Relaxed crystal structures

CuCrO2 (I41/amd), relaxed in r2SCAN+U:
{"group": "I4_1/amd", "origin": 2, "cell": {"a": 6.532, "c": 7.603}, "sites": [["Cu", "8c", 0, 0, 0], ["Cr", "8d", 0, 0, 0.5], ["O", "16h", 0, 0.0595, 0.2424]]}

CuCrO2 (Pnma), relaxed in r2SCAN+U:
{"group": "Pbnm", "cell": {"a": 5.49, "b": 10.052, "c": 2.994}, "sites": [["Cu", "4c", 0.4814, 0.1001, 0.25], ["Cr", "4c", 1.024, 0.8674, 0.25], ["O", "4c", 0.7628, 0.202, 0.25], ["O", "4c", 0.16, 0.0509, 0.25]]}

Cr2O3 (Ia-3), relaxed in HSE06:
{"group": "Ia-3", "cell": {"a": 9.25}, "sites": [["Cr", "8b", 0.25, 0.25, 0.25], ["Cr", "24d", 0.4595, 0, 0.25], ["O", "48e", 0.3898, 0.1583, 0.3854]]}
